Relaxed structures from a DFT study of interstitial O in amorphous In-Ga-Zn oxide (In:Ga:Zn = 1:2:1)

They can include metastable forms and reference structures, such as a clean host or a free molecule. Learned potentials proposed many of the starting structures, and made any amorphous part.

A periodic cell (Ga36In18O100Zn18), relaxed in r2SCAN:
172
Lattice="12.9293 0 0 0 12.9293 0 0 0 12.9293" pbc="T T T"
Zn 5.095 2.231 0.014
O 7.417 6.268 0.122
O 6.16 11.233 0.157
O 1.015 3.54 0.398
Ga 4.737 12.449 0.444
In 5.6 5.376 0.484
Zn 12.599 7.491 0.464
In 9.416 5.915 0.601
Ga 2.404 10.818 0.569
O 4.377 7.394 0.733
Ga 7.854 11.926 0.696
In 5.231 9.354 0.793
O 11.504 9.059 0.999
O 0.676 0.688 1.061
O 3.625 4.674 1.102
Ga 11.957 1.5 1.256
O 10.257 0.928 1.424
O 9.267 7.909 1.392
O 5.077 0.975 1.51
O 1.179 7.994 1.475
O 3.994 10.981 1.595
In 2.599 6.576 1.665
O 1.157 10.859 1.891
Ga 1.014 3.374 2.279
O 0.859 5.219 2.392
O 7.55 2.333 2.454
O 6.039 4.898 2.487
O 9.174 4.978 2.484
Ga 0.818 12.542 2.532
O 7.702 12.451 2.503
Zn 7.841 8.217 2.635
Ga 10.545 8.846 2.606
O 6.091 8.888 2.594
O 12.35 2.568 2.724
Zn 0.601 9.209 2.807
Zn 9.137 1.303 2.901
Ga 6.224 1.056 3.021
Ga 7.616 4.085 2.98
O 9.029 9.794 3.094
O 2.472 2.828 3.235
In 4.143 4.275 3.247
O 11.049 7.229 3.526
Zn 3.665 11.473 3.454
O 12.227 12.851 3.482
O 0.339 5.494 3.731
O 3.343 6.189 3.659
O 4.944 2.447 3.838
O 11.839 9.649 3.815
O 2.167 12.806 3.768
Ga 9.717 6.003 3.919
Ga 8.297 11.245 3.853
Ga 3.356 1.375 4.109
O 4.761 12.925 4.077
O 8.336 7.156 4.221
Ga 5.644 9.372 4.31
Ga 11.877 1.622 4.434
O 3.868 9.839 4.425
O 10.053 1.871 4.526
O 1.007 8.217 4.551
O 6.709 10.803 4.718
O 7.07 1.054 4.811
O 7.663 4.149 4.832
O 9.601 12.05 4.841
Ga 12.066 7.938 4.938
In 11.622 11.403 4.942
Zn 12.001 4.671 5.203
In 1.716 6.185 5.167
Zn 4.706 6.599 5.178
O 12.793 2.98 5.346
O 10.152 4.999 5.379
O 6.01 7.932 5.392
In 6.089 2.959 5.519
O 4.834 4.686 5.529
In 2.383 9.311 5.746
Zn 1.29 12.714 5.743
O 0.853 10.809 5.81
In 5.952 12.446 5.844
O 2.533 1.428 5.924
Ga 7.773 7.534 5.886
O 12.337 0.49 5.991
In 8.861 0.861 5.951
O 12.648 6.351 6.006
O 2.111 4.438 6.302
O 3.136 7.312 6.274
Ga 1.309 2.833 6.44
Ga 8.67 4.404 6.417
O 11.027 8.352 6.425
O 5.038 1.619 6.923
O 8 6.091 7.045
O 8.146 8.984 6.976
O 11.36 11.288 7.048
O 4.303 11.886 6.961
O 7.721 12.346 6.96
O 7.528 2.824 7.123
Zn 3.76 4.815 7.139
Ga 3.52 0.559 7.439
Ga 11.415 0.153 7.598
O 9.95 1.261 7.738
In 10.08 9.739 7.683
O 1.749 12.534 7.788
In 12.161 7.198 7.884
O 2.449 9.482 7.863
In 0.618 10.697 8.019
O 9.507 4.304 8.145
O 4.957 8.541 8.081
O 0.932 2.483 8.207
Ga 3.267 7.606 8.225
Zn 4.38 10.428 8.216
Ga 6.216 2.163 8.289
Ga 6.761 8.804 8.261
O 1.214 6.901 8.487
O 4.018 5.897 8.61
O 12.061 9.243 8.712
Ga 7.689 11.888 8.731
Ga 8.773 6.08 8.786
O 6.44 10.513 8.874
Ga 9.746 2.686 8.975
O 6.582 0.576 9.078
Ga 1.19 0.842 9.079
O 9.41 11.118 9.069
O 12.375 12.894 9.134
O 10.541 6.697 9.193
O 3.191 1.1 9.267
O 5.241 3.332 9.312
O 7.788 7.741 9.353
Zn 0.193 3.557 9.669
Zn 5.458 5.223 9.693
O 11.37 2.578 9.81
Zn 3.5 2.905 10.094
O 7.588 5.311 10.117
O 4.042 10.925 10.145
O 3.028 7.978 10.245
O 0.997 10.444 10.261
O 8.44 2.432 10.411
In 1.363 6.278 10.418
O 2.04 4.173 10.5
Ga 12.382 9.446 10.536
O 12.438 5.129 10.633
Ga 2.672 9.78 10.619
Zn 3.734 12.756 10.646
Ga 11.857 1.04 10.745
O 7.711 11.796 10.741
O 0.797 1.24 10.875
Zn 6.103 10.551 10.889
In 7.055 0.834 11.038
Ga 11.164 6.576 11.007
Ga 9.591 11.402 11.002
O 10.341 0.17 11.31
In 7.262 7.294 11.293
O 12.673 7.76 11.253
O 10.867 10.042 11.316
Ga 7.799 3.975 11.369
O 5.197 6.139 11.371
O 9.608 7.478 11.735
O 5.83 8.817 11.734
O 5.146 0.527 11.752
Ga 3.902 7.391 11.817
O 3.34 2.557 12.125
O 6.266 3.586 12.312
O 2.352 6.181 12.281
Ga 2.511 4.23 12.447
Zn 12.245 4.167 12.436
O 2.969 9.465 12.428
Zn 1.843 1.274 12.528
O 11.669 2.287 12.495
O 9.245 3.994 12.502
In 9.572 1.869 12.58
O 2.905 12.406 12.59
Ga 9.999 9.078 12.799
O 8.988 10.697 12.829
O 7.868 0.721 12.909
O 11.466 5.916 12.925

A periodic cell (Ga36In18O100Zn18), relaxed in HSE06:
172
Lattice="12.9293 0 0 0 12.9293 0 0 0 12.9293" pbc="T T T"
Zn 5.088 2.23 0.008
O 7.425 6.225 0.095
O 6.174 11.246 0.167
O 1.002 3.559 0.419
Zn 12.594 7.503 0.448
Ga 4.756 12.452 0.445
In 5.597 5.377 0.475
In 9.413 5.914 0.607
Ga 2.426 10.819 0.571
O 4.356 7.405 0.726
Ga 7.869 11.938 0.688
In 5.248 9.349 0.785
O 11.491 9.056 1.006
O 0.67 0.668 1.056
O 3.616 4.694 1.096
Ga 11.969 1.507 1.24
O 10.27 0.948 1.41
O 9.26 7.903 1.389
O 5.091 0.973 1.51
O 1.172 7.965 1.486
O 4.015 10.973 1.588
In 2.598 6.571 1.68
O 1.185 10.856 1.896
Ga 1.017 3.378 2.291
O 0.861 5.214 2.436
O 7.543 2.336 2.473
O 6.025 4.886 2.47
O 9.153 4.995 2.489
Ga 0.816 12.535 2.531
O 7.728 12.454 2.495
Zn 7.844 8.214 2.649
Ga 10.54 8.835 2.609
O 6.089 8.887 2.586
O 12.37 2.543 2.725
Zn 0.597 9.203 2.801
Zn 9.131 1.291 2.881
Ga 6.214 1.076 3.033
Ga 7.604 4.09 2.984
O 9.03 9.787 3.092
O 2.484 2.827 3.226
In 4.142 4.274 3.245
Zn 3.669 11.478 3.445
O 11.038 7.23 3.542
O 12.236 12.831 3.494
O 0.345 5.497 3.738
O 3.331 6.174 3.66
O 4.939 2.453 3.849
O 11.836 9.643 3.819
Ga 8.293 11.239 3.837
O 2.167 12.808 3.763
Ga 9.707 6.003 3.928
O 4.758 0.006 4.08
Ga 3.35 1.376 4.115
O 8.34 7.161 4.238
Ga 5.638 9.373 4.3
Ga 11.876 1.613 4.432
O 3.868 9.851 4.438
O 10.052 1.835 4.516
O 1.004 8.215 4.561
O 6.701 10.808 4.698
O 7.061 1.055 4.824
O 7.645 4.152 4.832
O 9.593 12.028 4.837
Ga 12.063 7.939 4.945
In 11.61 11.396 4.933
Zn 11.993 4.675 5.223
In 1.705 6.186 5.178
Zn 4.7 6.597 5.175
O 12.782 2.977 5.349
O 10.136 4.98 5.37
O 6.009 7.932 5.372
In 6.081 2.964 5.525
O 4.827 4.684 5.527
In 2.383 9.3 5.742
Zn 1.284 12.702 5.745
O 0.858 10.791 5.833
In 5.955 12.442 5.833
In 8.864 0.831 5.932
O 2.526 1.427 5.924
Ga 7.764 7.539 5.894
O 12.342 0.491 5.986
O 12.641 6.358 6.018
O 2.093 4.439 6.303
O 3.128 7.307 6.273
Ga 1.299 2.83 6.435
Ga 8.651 4.41 6.419
O 11.034 8.36 6.436
O 5.022 1.645 6.934
O 8.005 6.099 7.048
O 8.152 8.981 6.987
O 11.336 11.3 7.021
O 4.329 11.906 6.975
O 7.711 12.348 6.956
O 7.492 2.865 7.132
Zn 3.744 4.82 7.13
Ga 3.523 0.566 7.437
Ga 11.412 0.155 7.581
O 9.943 1.263 7.715
In 10.086 9.755 7.669
O 1.752 12.527 7.787
In 12.149 7.208 7.889
O 2.47 9.471 7.851
In 0.65 10.679 8.017
O 9.494 4.3 8.142
O 4.979 8.551 8.068
O 0.939 2.482 8.204
Ga 3.298 7.617 8.224
Zn 4.399 10.435 8.223
Ga 6.201 2.179 8.295
Ga 6.778 8.811 8.277
O 1.183 6.908 8.503
O 4.027 5.908 8.596
O 12.067 9.264 8.7
Ga 7.694 11.896 8.728
Ga 8.769 6.072 8.79
O 6.456 10.516 8.891
Ga 9.737 2.683 8.966
O 6.615 0.602 9.078
Ga 1.188 0.838 9.067
O 9.406 11.108 9.064
O 12.371 12.907 9.113
O 10.54 6.686 9.194
O 3.186 1.088 9.267
O 5.226 3.334 9.329
O 7.776 7.723 9.36
Zn 0.18 3.557 9.66
Zn 5.451 5.226 9.702
O 11.364 2.572 9.793
Zn 3.487 2.891 10.105
O 7.592 5.307 10.127
O 4.045 10.916 10.148
O 3.036 7.976 10.246
O 1.007 10.429 10.245
O 8.448 2.441 10.421
In 1.344 6.265 10.409
O 2.03 4.171 10.509
Ga 12.382 9.45 10.524
O 12.43 5.132 10.637
Ga 2.681 9.774 10.621
Zn 3.758 12.747 10.643
Ga 11.86 1.038 10.723
O 7.733 11.817 10.734
O 0.795 1.214 10.865
Zn 6.153 10.553 10.906
In 7.072 0.841 11.036
Ga 11.156 6.585 11.008
Ga 9.606 11.408 10.996
O 12.662 7.766 11.246
O 10.356 0.172 11.303
In 7.275 7.292 11.3
O 10.879 10.052 11.317
Ga 7.801 3.982 11.389
O 5.189 6.157 11.38
O 5.165 0.533 11.749
O 9.605 7.496 11.733
Ga 3.851 7.353 11.829
O 5.923 8.841 11.772
O 3.322 2.555 12.138
O 6.258 3.594 12.315
O 2.327 6.174 12.269
Zn 12.236 4.178 12.441
O 2.958 9.465 12.425
Zn 1.84 1.244 12.519
O 11.676 2.292 12.485
O 9.243 3.984 12.519
Ga 2.491 4.223 12.453
In 9.59 1.871 12.567
O 2.929 12.402 12.596
Ga 9.998 9.086 12.797
O 9 10.708 12.821
O 7.892 0.728 12.895
O 11.446 5.925 12.918

A periodic cell (Ga36In18O100Zn18, charge -1, net moment 1 μB), relaxed in r2SCAN:
172
Lattice="12.9293 0 0 0 12.9293 0 0 0 12.9293" pbc="T T T"
O 7.925 0.782 0.003
Zn 5 2.233 0.058
O 6.229 11.296 0.163
Zn 12.667 7.624 0.318
In 5.609 5.361 0.419
Ga 4.742 12.418 0.453
In 9.489 5.897 0.637
Ga 2.442 10.668 0.554
Ga 7.919 11.993 0.701
O 0.921 4.023 0.762
O 4.568 7.289 0.751
In 5.349 9.341 0.784
O 0.673 0.577 1.036
O 11.459 9.045 0.978
O 3.65 4.666 1.09
Ga 12.035 1.518 1.26
O 10.316 0.97 1.396
O 9.181 7.883 1.352
O 5.072 0.95 1.526
O 1.182 7.882 1.512
In 2.748 6.631 1.602
O 4.049 10.94 1.594
O 1.363 10.797 2.084
O 6.056 4.904 2.438
O 7.527 2.316 2.458
O 9.155 4.971 2.495
Ga 0.813 12.483 2.542
O 7.784 12.459 2.524
Ga 0.889 3.634 2.619
Ga 10.526 8.794 2.576
O 6.095 8.874 2.626
Zn 7.838 8.21 2.686
Zn 9.129 1.28 2.837
O 12.372 2.491 2.789
Zn 0.602 9.173 2.802
Ga 6.194 1.063 3.049
Ga 7.603 4.063 2.972
O 9.036 9.778 3.071
In 4.167 4.275 3.23
O 2.474 2.895 3.251
Zn 3.604 11.481 3.412
O 11.042 7.162 3.474
O 12.202 12.771 3.469
O 0.454 5.103 3.592
O 3.325 6.185 3.596
O 4.946 2.446 3.837
O 11.813 9.59 3.792
O 2.138 12.861 3.783
Ga 9.694 5.976 3.945
Ga 8.308 11.217 3.865
Ga 3.321 1.414 4.117
O 4.72 12.925 4.085
O 8.349 7.164 4.258
Ga 5.623 9.381 4.322
Ga 11.847 1.559 4.445
O 3.852 9.851 4.413
O 10.014 1.774 4.504
O 0.968 8.13 4.486
O 6.699 10.811 4.708
O 7.045 1.041 4.829
O 7.643 4.128 4.822
Ga 12.013 7.907 4.914
In 11.626 11.342 4.943
Zn 12.035 4.65 5.044
In 1.641 6.093 5.028
O 9.588 11.933 4.951
Zn 4.672 6.598 5.184
O 10.168 4.922 5.343
O 12.703 2.913 5.434
O 5.988 7.923 5.384
In 6.059 2.963 5.541
O 4.793 4.686 5.511
In 2.352 9.224 5.66
O 0.838 10.773 5.711
Zn 1.281 12.705 5.707
In 5.909 12.439 5.843
O 2.514 1.447 5.931
O 12.611 6.338 5.945
Ga 7.747 7.544 5.915
O 12.3 0.42 5.972
In 8.836 0.803 5.953
O 3.074 7.224 6.223
O 2.061 4.425 6.273
Ga 8.676 4.364 6.392
O 10.939 8.313 6.374
Ga 1.266 2.824 6.464
O 5.01 1.609 6.921
O 8.018 6.062 7.002
O 8.08 9.026 6.974
O 4.305 11.871 7.007
O 7.652 12.353 7.002
Zn 3.676 4.866 7.121
O 11.404 11.238 7.081
O 7.456 2.862 7.156
Ga 3.494 0.548 7.431
Ga 11.391 0.129 7.593
O 9.917 1.232 7.746
O 2.384 9.403 7.742
In 10.046 9.712 7.679
O 1.723 12.53 7.722
In 12.117 7.133 7.842
In 0.572 10.64 7.89
O 9.52 4.257 8.102
O 4.922 8.566 8.071
Ga 3.189 7.614 8.203
Ga 6.137 2.19 8.314
O 0.965 2.499 8.255
Ga 6.722 8.843 8.304
Zn 4.283 10.409 8.268
O 1.162 6.813 8.464
O 3.97 5.922 8.608
Ga 8.756 6.015 8.745
O 11.967 9.136 8.664
Ga 7.659 11.939 8.778
Ga 9.725 2.671 8.999
O 12.361 0.028 9.114
O 6.538 0.63 9.137
Ga 1.205 0.805 9.062
O 6.458 10.516 9.06
O 9.397 11.126 9.052
O 10.515 6.615 9.176
O 3.187 1.08 9.266
O 5.126 3.351 9.321
O 7.786 7.701 9.274
Zn 0.161 3.579 9.669
Zn 5.422 5.234 9.695
O 11.36 2.59 9.828
O 0.895 10.485 9.979
O 7.584 5.249 10.058
O 3.792 10.905 10.077
Zn 3.421 2.873 10.168
O 2.9 7.998 10.23
In 1.363 6.279 10.422
O 8.478 2.483 10.477
Ga 12.369 9.451 10.467
O 2.001 4.167 10.631
Zn 3.825 12.699 10.598
Ga 11.927 1.062 10.735
O 12.435 5.125 10.661
Ga 2.499 9.791 10.726
O 7.835 11.987 10.751
O 0.855 1.171 10.875
Ga 11.15 6.566 10.978
Ga 9.668 11.459 10.973
In 7.029 0.99 11.093
Zn 6.531 10.552 11.078
In 7.389 7.24 11.24
O 12.645 7.753 11.18
O 10.449 0.183 11.342
O 5.237 6.289 11.312
O 10.872 10.049 11.285
Ga 7.838 4.106 11.521
O 9.606 7.504 11.7
O 5.122 0.557 11.767
Ga 3.86 7.438 11.823
O 6.391 8.88 11.938
O 3.198 2.515 12.25
O 6.219 3.514 12.256
O 2.381 6.236 12.304
O 1.262 9.849 12.256
O 3.54 9.312 12.432
Zn 1.888 1.041 12.52
In 9.667 1.874 12.526
O 11.811 2.324 12.508
O 9.398 3.968 12.515
Zn 12.23 4.232 12.507
Ga 2.408 4.213 12.577
O 2.961 12.286 12.599
O 7.552 5.839 12.768
Ga 9.971 9.101 12.757
O 9.02 10.746 12.805
O 11.48 6.002 12.918

A periodic cell (Ga36In18O100Zn18, charge -1, net moment 1 μB), relaxed in HSE06:
172
Lattice="12.9293 0 0 0 12.9293 0 0 0 12.9293" pbc="T T T"
Zn 5.002 2.236 0.045
O 6.25 11.301 0.176
Zn 12.66 7.611 0.329
In 5.608 5.38 0.42
Ga 4.775 12.429 0.452
In 9.476 5.893 0.646
Ga 2.469 10.717 0.57
O 4.556 7.303 0.748
Ga 7.944 11.998 0.704
O 0.927 4.029 0.769
In 5.365 9.337 0.784
O 0.664 0.56 1.036
O 11.457 9.047 0.974
O 3.649 4.688 1.08
Ga 12.041 1.52 1.254
O 10.324 0.989 1.389
O 9.19 7.877 1.352
O 5.094 0.954 1.524
In 2.754 6.632 1.595
O 1.133 7.783 1.582
O 4.068 10.934 1.588
O 1.371 10.799 2.082
O 6.042 4.895 2.429
O 7.52 2.32 2.477
O 9.133 4.986 2.502
O 7.831 12.45 2.523
Ga 0.81 12.479 2.547
Ga 0.889 3.635 2.626
Ga 10.533 8.789 2.573
O 6.103 8.878 2.623
Zn 7.848 8.206 2.694
Zn 9.12 1.268 2.825
O 12.394 2.467 2.791
Zn 0.61 9.16 2.798
Ga 7.59 4.069 2.98
Ga 6.177 1.096 3.066
O 9.046 9.768 3.072
O 2.481 2.9 3.242
In 4.163 4.279 3.226
Zn 3.612 11.486 3.414
O 11.032 7.165 3.484
O 12.207 12.753 3.48
O 0.442 5.081 3.616
O 3.31 6.174 3.587
O 11.819 9.587 3.792
O 2.14 12.864 3.777
O 4.936 2.457 3.852
Ga 8.32 11.205 3.862
Ga 9.686 5.98 3.953
O 4.718 0.011 4.083
Ga 3.311 1.421 4.123
O 8.348 7.167 4.273
Ga 5.626 9.383 4.316
Ga 11.844 1.546 4.444
O 3.857 9.857 4.425
O 10.013 1.732 4.499
O 0.964 8.132 4.509
O 6.699 10.817 4.692
O 7.039 1.044 4.842
O 7.625 4.128 4.826
Ga 12.009 7.906 4.917
In 11.634 11.331 4.946
In 1.625 6.096 5.021
O 9.592 11.895 4.972
Zn 12.024 4.641 5.068
Zn 4.662 6.603 5.163
O 10.148 4.908 5.336
O 12.687 2.897 5.447
O 5.988 7.923 5.37
O 4.786 4.691 5.499
In 6.047 2.974 5.554
In 2.354 9.216 5.657
O 0.847 10.765 5.722
Zn 1.28 12.701 5.712
In 5.912 12.439 5.828
In 8.841 0.767 5.939
O 2.506 1.453 5.928
O 12.598 6.34 5.948
Ga 7.739 7.546 5.924
O 12.3 0.41 5.967
O 3.068 7.217 6.217
O 2.041 4.429 6.262
Ga 8.656 4.37 6.395
O 10.933 8.313 6.368
Ga 1.258 2.828 6.461
O 4.994 1.638 6.936
O 8.02 6.069 7.009
O 8.082 9.019 6.99
O 4.323 11.896 7.002
O 7.639 12.352 6.997
Zn 3.656 4.889 7.096
O 11.421 11.236 7.08
O 7.419 2.902 7.167
Ga 3.495 0.559 7.43
Ga 11.394 0.128 7.584
O 9.914 1.226 7.728
O 2.389 9.392 7.725
In 10.05 9.723 7.656
O 1.726 12.533 7.721
In 12.094 7.123 7.838
In 0.585 10.633 7.886
O 9.504 4.248 8.099
O 4.936 8.588 8.053
Ga 3.22 7.627 8.196
Ga 6.125 2.203 8.325
O 0.969 2.507 8.253
Ga 6.73 8.85 8.32
Zn 4.291 10.424 8.255
O 1.118 6.798 8.477
O 3.986 5.934 8.585
O 11.939 9.12 8.64
Ga 8.751 6.005 8.753
Ga 7.662 11.935 8.772
Ga 9.72 2.665 8.991
O 9.4 11.123 9.035
O 12.362 0.049 9.101
O 6.568 0.646 9.134
Ga 1.206 0.814 9.053
O 6.472 10.513 9.088
O 10.512 6.591 9.183
O 3.183 1.085 9.263
O 7.76 7.681 9.284
O 5.13 3.352 9.355
Zn 0.152 3.59 9.662
Zn 5.42 5.242 9.698
O 11.355 2.591 9.818
O 0.864 10.447 9.96
O 3.739 10.938 10.034
O 7.594 5.246 10.076
Zn 3.413 2.876 10.174
O 2.9 7.998 10.203
In 1.352 6.284 10.42
Ga 12.334 9.429 10.425
O 8.484 2.482 10.482
O 2 4.179 10.641
Zn 3.838 12.712 10.6
Ga 11.931 1.069 10.721
O 12.438 5.131 10.674
Ga 2.483 9.792 10.668
O 7.863 11.992 10.741
O 0.854 1.159 10.869
Ga 11.145 6.567 10.985
Ga 9.689 11.468 10.961
In 7.055 0.977 11.086
Zn 6.6 10.542 11.107
In 7.399 7.238 11.249
O 12.632 7.761 11.188
O 10.464 0.189 11.338
O 5.241 6.312 11.313
O 10.876 10.057 11.28
Ga 7.83 4.1 11.532
O 9.605 7.52 11.694
O 5.151 0.561 11.762
Ga 3.85 7.443 11.808
O 6.449 8.882 11.979
O 3.192 2.522 12.257
O 6.211 3.543 12.277
O 2.38 6.251 12.287
O 1.433 9.752 12.305
O 3.591 9.317 12.376
Zn 1.879 1.048 12.522
In 9.679 1.878 12.522
O 11.815 2.332 12.508
O 9.373 3.957 12.538
Zn 12.238 4.241 12.516
Ga 2.408 4.222 12.577
O 2.989 12.312 12.616
O 7.549 5.852 12.777
Ga 9.974 9.104 12.754
O 9.03 10.75 12.795
O 7.947 0.778 12.919
O 11.45 5.997 12.913

A periodic cell (Ga36In18O100Zn18, charge -2), relaxed in r2SCAN:
172
Lattice="12.9293 0 0 0 12.9293 0 0 0 12.9293" pbc="T T T"
O 7.9 0.775 0.006
Zn 4.986 2.224 0.065
Zn 0.14 8.383 0.119
O 6.224 11.308 0.162
In 5.602 5.385 0.416
Ga 2.422 10.594 0.526
Ga 4.715 12.399 0.454
In 9.475 5.858 0.646
Ga 7.91 11.987 0.703
O 0.92 4.01 0.754
O 4.582 7.281 0.776
In 5.366 9.335 0.776
O 0.664 0.578 1.036
O 11.461 9.127 0.962
O 3.648 4.66 1.087
Ga 12.03 1.519 1.256
O 10.318 0.946 1.403
O 9.231 7.859 1.37
O 5.063 0.934 1.527
In 2.747 6.631 1.6
O 1.245 7.943 1.603
O 4.035 10.918 1.585
O 1.387 10.791 2.12
O 6.052 4.888 2.434
O 7.519 2.298 2.467
O 9.147 4.956 2.513
O 7.784 12.446 2.529
Ga 0.809 12.473 2.529
Ga 0.883 3.636 2.611
Ga 10.572 8.769 2.557
O 6.135 8.885 2.619
Zn 7.874 8.215 2.676
Zn 9.123 1.264 2.837
O 12.362 2.492 2.787
Zn 0.659 9.189 2.919
Ga 6.183 1.045 3.049
Ga 7.595 4.048 2.974
O 9.079 9.772 3.074
O 2.466 2.891 3.246
In 4.161 4.265 3.219
Zn 3.577 11.471 3.385
O 11.051 7.145 3.492
O 12.198 12.767 3.461
O 0.452 5.087 3.611
O 3.319 6.166 3.603
O 4.937 2.435 3.835
O 11.823 9.568 3.819
O 2.126 12.871 3.776
Ga 9.69 5.974 3.949
Ga 8.318 11.198 3.861
Ga 3.313 1.409 4.112
O 4.709 12.907 4.081
O 8.346 7.161 4.262
Ga 5.635 9.369 4.308
Ga 11.841 1.552 4.44
O 3.864 9.841 4.393
O 10.006 1.764 4.503
O 0.957 8.108 4.561
O 6.708 10.798 4.707
O 7.03 1.027 4.831
O 7.628 4.114 4.826
Ga 11.994 7.879 4.948
In 11.618 11.339 4.931
In 1.637 6.076 5.05
O 9.582 11.931 4.955
Zn 12.026 4.636 5.05
Zn 4.676 6.58 5.176
O 10.157 4.903 5.338
O 12.7 2.899 5.439
O 5.985 7.911 5.377
In 6.046 2.946 5.545
O 4.792 4.671 5.523
In 2.391 9.204 5.655
O 0.861 10.77 5.674
Zn 1.277 12.709 5.691
In 5.897 12.418 5.838
O 2.516 1.45 5.924
Ga 7.746 7.542 5.92
O 12.29 0.408 5.963
In 8.821 0.799 5.956
O 12.596 6.307 5.975
O 3.09 7.196 6.226
O 2.064 4.414 6.29
Ga 8.666 4.358 6.389
O 10.892 8.263 6.386
Ga 1.267 2.815 6.465
O 5.003 1.6 6.926
O 8.019 6.057 7.003
O 8.061 9.032 6.973
O 4.301 11.857 7.015
O 7.637 12.343 7.001
Zn 3.681 4.872 7.134
O 11.41 11.221 7.068
O 7.456 2.837 7.152
Ga 3.488 0.536 7.436
Ga 11.384 0.114 7.588
O 9.913 1.225 7.74
O 2.396 9.389 7.712
In 10.039 9.698 7.679
O 1.713 12.546 7.699
In 0.585 10.618 7.833
In 12.105 7.104 7.878
O 9.511 4.248 8.093
O 4.915 8.562 8.074
Ga 3.17 7.612 8.218
Ga 6.135 2.181 8.318
O 0.962 2.499 8.257
Ga 6.71 8.836 8.311
Zn 4.25 10.396 8.293
O 1.173 6.813 8.454
O 3.965 5.924 8.624
O 11.936 9.114 8.643
Ga 8.763 6.003 8.754
Ga 7.646 11.927 8.777
Ga 9.71 2.664 8.997
O 9.395 11.134 9.034
O 12.344 0.059 9.113
O 6.515 0.611 9.133
Ga 1.198 0.798 9.063
O 6.454 10.502 9.09
O 10.517 6.581 9.221
O 3.18 1.075 9.268
O 5.132 3.355 9.317
O 7.784 7.686 9.259
Zn 0.166 3.607 9.636
Zn 5.412 5.242 9.719
O 11.345 2.623 9.829
O 0.888 10.507 9.872
O 7.586 5.243 10.068
O 3.713 10.906 10.065
Zn 3.435 2.857 10.185
O 2.864 8.018 10.232
O 8.438 2.476 10.445
In 1.386 6.299 10.429
Ga 12.375 9.52 10.422
O 2.06 4.188 10.642
O 12.503 5.148 10.621
Zn 3.807 12.681 10.611
Ga 11.921 1.097 10.735
O 7.844 11.992 10.744
Ga 2.415 9.814 10.784
O 0.85 1.183 10.872
Ga 11.17 6.593 11.04
Ga 9.673 11.474 10.964
In 7.012 0.975 11.089
Zn 6.57 10.537 11.105
In 7.43 7.246 11.242
O 12.652 7.811 11.161
O 10.436 0.206 11.321
O 5.249 6.347 11.306
O 10.884 10.089 11.269
Ga 7.798 4.081 11.522
O 9.597 7.583 11.678
O 5.107 0.556 11.766
Ga 3.861 7.485 11.825
O 6.549 8.898 12.016
O 6.153 3.538 12.237
O 3.183 2.496 12.265
O 2.391 6.27 12.322
O 1.186 9.901 12.274
O 3.656 9.327 12.387
Zn 1.882 1.013 12.514
In 9.651 1.843 12.539
O 11.8 2.319 12.502
Zn 12.242 4.227 12.48
O 9.277 3.878 12.594
Ga 2.413 4.212 12.575
O 2.951 12.267 12.606
Ga 9.976 9.117 12.746
O 7.551 5.839 12.77
O 11.361 5.889 12.806
O 9.033 10.77 12.806
